Relaxed crystal structures

Ba2As2O7 (P-1), relaxed in r2SCAN:
{"group": "P-1", "cell": {"a": 7.42, "b": 7.428, "c": 13.406, "alpha": 86.87, "beta": 82.92, "gamma": 89.54}, "sites": [["Ba", "2i", 0.1254, 0.149, 0.3615], ["Ba", "2i", 0.2667, 0.2637, 0.6525], ["Ba", "2i", 0.2843, 0.8291, 0.8605], ["Ba", "2i", 0.3332, 0.5864, 0.1564], ["As", "2i", 0.1938, 0.3406, 0.9135], ["As", "2i", 0.2017, 0.0743, 0.1074], ["As", "2i", 0.201, 0.6824, 0.4105], ["As", "2i", 0.3992, 0.7323, 0.6043], ["O", "2i", 0.0254, 0.0139, 0.1925], ["O", "2i", 0.0236, 0.8154, 0.4475], ["O", "2i", 0.032, 0.4262, 0.8502], ["O", "2i", 0.0871, 0.2073, 0.019], ["O", "2i", 0.1322, 0.5066, 0.3535], ["O", "2i", 0.2548, 0.8939, 0.6459], ["O", "2i", 0.2849, 0.5983, 0.5233], ["O", "2i", 0.3046, 0.9033, 0.0494], ["O", "2i", 0.3192, 0.4991, 0.9573], ["O", "2i", 0.3344, 0.2013, 0.846], ["O", "2i", 0.3392, 0.2099, 0.16], ["O", "2i", 0.3617, 0.8018, 0.3381], ["O", "2i", 0.4078, 0.1991, 0.4616], ["O", "2i", 0.4219, 0.583, 0.7005]]}

Ca2As2O7 (P-1), relaxed in r2SCAN:
{"group": "P-1", "cell": {"a": 6.914, "b": 6.86, "c": 12.528, "alpha": 86.78, "beta": 87.47, "gamma": 88.58}, "sites": [["Ca", "2i", 0.1049, 0.1349, 0.3725], ["Ca", "2i", 0.3296, 0.2229, 0.6375], ["Ca", "2i", 0.2468, 0.8361, 0.8706], ["Ca", "2i", 0.356, 0.5553, 0.1439], ["As", "2i", 0.1735, 0.3426, 0.9024], ["As", "2i", 0.2352, 0.0647, 0.112], ["As", "2i", 0.1758, 0.6685, 0.403], ["As", "2i", 0.4062, 0.7095, 0.6158], ["O", "2i", 0.053, 0.0392, 0.2029], ["O", "2i", -0.0157, 0.8104, 0.4417], ["O", "2i", -0.0223, 0.4571, 0.8602], ["O", "2i", 0.0937, 0.1913, 0.0138], ["O", "2i", 0.1215, 0.4709, 0.3434], ["O", "2i", 0.2533, 0.8796, 0.6646], ["O", "2i", 0.2806, 0.5779, 0.5236], ["O", "2i", 0.3183, 0.8655, 0.0539], ["O", "2i", 0.3289, 0.5038, 0.9446], ["O", "2i", 0.2933, 0.184, 0.8245], ["O", "2i", 0.4058, 0.2075, 0.1534], ["O", "2i", 0.3334, 0.8197, 0.3388], ["O", "2i", 0.4027, 0.1924, 0.4498], ["O", "2i", 0.4371, 0.5244, 0.7055]]}

Sr2Sb2O7 (P-1), relaxed in r2SCAN:
{"group": "P-1", "cell": {"a": 7.723, "b": 7.431, "c": 12.432, "alpha": 83.84, "beta": 89.36, "gamma": 93.65}, "sites": [["Sr", "2i", 0.0557, 0.2108, 0.3689], ["Sr", "2i", 0.3067, 0.2233, 0.6346], ["Sr", "2i", 0.224, 0.8104, 0.8904], ["Sr", "2i", 0.3771, 0.5457, 0.147], ["Sb", "2i", 0.1599, 0.3008, 0.9361], ["Sb", "2i", 0.3115, 0.0066, 0.1637], ["Sb", "2i", 0.1968, 0.7398, 0.3685], ["Sb", "2i", 0.4382, 0.7466, 0.6313], ["O", "2i", 0.1148, -0.0505, 0.2627], ["O", "2i", -0.0058, 0.7832, 0.4459], ["O", "2i", -0.0697, 0.3581, 0.9295], ["O", "2i", 0.1488, 0.175, 0.0831], ["O", "2i", 0.1537, 0.52, 0.3094], ["O", "2i", 0.2508, 0.8777, 0.6731], ["O", "2i", 0.3503, 0.6822, 0.4885], ["O", "2i", 0.3726, 0.873, 0.053], ["O", "2i", 0.3289, 0.4909, 0.9449], ["O", "2i", 0.2336, 0.144, 0.8405], ["O", "2i", 0.4582, 0.2051, 0.2029], ["O", "2i", 0.406, 0.8208, 0.2754], ["O", "2i", 0.3522, 0.1478, 0.4325], ["O", "2i", 0.4083, 0.5101, 0.6984]]}

Ra3Sb2O8 (R-3m), relaxed in r2SCAN:
{"group": "R-3m", "cell": {"a": 6.164, "c": 22.056}, "sites": [["Ra", "3a", 0, 0, 0], ["Ra", "6c", 0, 0, 0.2019], ["Sb", "6c", 0, 0, 0.4063], ["O", "6c", 0, 0, 0.3214], ["O", "18h", 0.1662, -0.1662, 0.565]]}

Sr2As2O7 (P-1), relaxed in r2SCAN:
{"group": "P-1", "cell": {"a": 7.147, "b": 7.1, "c": 12.872, "alpha": 86.85, "beta": 84.21, "gamma": 89.36}, "sites": [["Sr", "2i", 0.1216, 0.137, 0.3643], ["Sr", "2i", 0.2932, 0.2476, 0.6453], ["Sr", "2i", 0.2678, 0.8274, 0.8633], ["Sr", "2i", 0.3425, 0.5714, 0.153], ["As", "2i", 0.1872, 0.3418, 0.9094], ["As", "2i", 0.2147, 0.0646, 0.1101], ["As", "2i", 0.1917, 0.6716, 0.4069], ["As", "2i", 0.3982, 0.7231, 0.6103], ["O", "2i", 0.0329, 0.0114, 0.1984], ["O", "2i", 0.005, 0.8062, 0.4461], ["O", "2i", 0.0113, 0.4419, 0.8529], ["O", "2i", 0.0878, 0.201, 0.0195], ["O", "2i", 0.1364, 0.486, 0.3446], ["O", "2i", 0.2477, 0.8912, 0.6524], ["O", "2i", 0.2837, 0.5836, 0.5241], ["O", "2i", 0.312, 0.8831, 0.0489], ["O", "2i", 0.3269, 0.5021, 0.9535], ["O", "2i", 0.3235, 0.193, 0.8373], ["O", "2i", 0.3631, 0.2042, 0.1633], ["O", "2i", 0.3525, 0.8088, 0.3376], ["O", "2i", 0.4053, 0.1968, 0.4555], ["O", "2i", 0.4173, 0.5622, 0.7085]]}

Ba2Sb2O7 (P-1), relaxed in r2SCAN:
{"group": "P-1", "cell": {"a": 7.581, "b": 7.482, "c": 13.429, "alpha": 85.1, "beta": 88.96, "gamma": 89.89}, "sites": [["Ba", "2i", 0.0009, 0.2044, 0.3793], ["Ba", "2i", 0.2254, 0.2507, 0.6558], ["Ba", "2i", 0.2611, 0.9281, 0.9032], ["Ba", "2i", 0.401, 0.5848, 0.1503], ["Sb", "2i", 0.1639, 0.4019, 0.9594], ["Sb", "2i", 0.2489, 0.0447, 0.1826], ["Sb", "2i", 0.2424, 0.6972, 0.3922], ["Sb", "2i", 0.5034, 0.7253, 0.6233], ["O", "2i", 0.0134, -0.0057, 0.2177], ["O", "2i", 0.0637, 0.8579, 0.4317], ["O", "2i", -0.0732, 0.4563, 0.9197], ["O", "2i", 0.1565, 0.1901, 0.0539], ["O", "2i", 0.0798, 0.54, 0.3428], ["O", "2i", 0.3287, 0.843, 0.6952], ["O", "2i", 0.3145, 0.6448, 0.5298], ["O", "2i", 0.3997, 0.9366, 0.0929], ["O", "2i", 0.3417, 0.5815, 0.9478], ["O", "2i", 0.2561, 0.2822, 0.8504], ["O", "2i", 0.3268, 0.246, 0.2507], ["O", "2i", 0.3559, 0.8582, 0.2887], ["O", "2i", 0.3315, 0.1844, 0.4715], ["O", "2i", 0.5428, 0.468, 0.6537]]}

Ra2As2O7 (P-1), relaxed in r2SCAN:
{"group": "P-1", "cell": {"a": 7.568, "b": 7.596, "c": 13.705, "alpha": 87.03, "beta": 82.79, "gamma": 89.49}, "sites": [["Ra", "2i", 0.1285, 0.153, 0.361], ["Ra", "2i", 0.2638, 0.2668, 0.6527], ["Ra", "2i", 0.2871, 0.8285, 0.8606], ["Ra", "2i", 0.3287, 0.5914, 0.1567], ["As", "2i", 0.1963, 0.3385, 0.915], ["As", "2i", 0.2007, 0.0792, 0.1057], ["As", "2i", 0.2024, 0.6859, 0.4122], ["As", "2i", 0.3969, 0.7347, 0.6023], ["O", "2i", 0.0281, 0.0188, 0.1889], ["O", "2i", 0.0298, 0.8184, 0.4479], ["O", "2i", 0.0377, 0.421, 0.8526], ["O", "2i", 0.0901, 0.2085, 0.0182], ["O", "2i", 0.1316, 0.514, 0.3574], ["O", "2i", 0.2554, 0.8929, 0.6437], ["O", "2i", 0.2838, 0.6041, 0.5228], ["O", "2i", 0.3037, 0.9116, 0.0498], ["O", "2i", 0.318, 0.4944, 0.9579], ["O", "2i", 0.3344, 0.2025, 0.8484], ["O", "2i", 0.3347, 0.2129, 0.1571], ["O", "2i", 0.3615, 0.7989, 0.3403], ["O", "2i", 0.4138, 0.199, 0.4626], ["O", "2i", 0.4221, 0.5892, 0.696]]}

Ra2Sb2O7 (P-1), relaxed in r2SCAN:
{"group": "P-1", "cell": {"a": 7.833, "b": 7.844, "c": 13.896, "alpha": 80.1, "beta": 84.36, "gamma": 92.75}, "sites": [["Ra", "2i", 0.0431, 0.2074, 0.3581], ["Ra", "2i", 0.2502, 0.2639, 0.6509], ["Ra", "2i", 0.368, 0.8999, 0.8649], ["Ra", "2i", 0.334, 0.5859, 0.1562], ["Sb", "2i", 0.1837, 0.393, 0.9051], ["Sb", "2i", 0.1568, 0.0828, 0.1174], ["Sb", "2i", 0.2286, 0.7317, 0.3979], ["Sb", "2i", 0.4497, 0.7485, 0.6117], ["O", "2i", -0.0343, -0.0128, 0.2032], ["O", "2i", 0.046, 0.8587, 0.4362], ["O", "2i", 0.0262, 0.4848, 0.823], ["O", "2i", 0.0524, 0.2314, 0.0149], ["O", "2i", 0.128, 0.5426, 0.3557], ["O", "2i", 0.2998, 0.8946, 0.6648], ["O", "2i", 0.3133, 0.6395, 0.5231], ["O", "2i", 0.3062, 0.9373, 0.0635], ["O", "2i", 0.3168, 0.5518, 0.9569], ["O", "2i", 0.332, 0.2437, 0.8535], ["O", "2i", 0.291, 0.2241, 0.1809], ["O", "2i", 0.4083, 0.8401, 0.3076], ["O", "2i", 0.3427, 0.17, 0.4616], ["O", "2i", 0.4536, 0.5481, 0.7048]]}
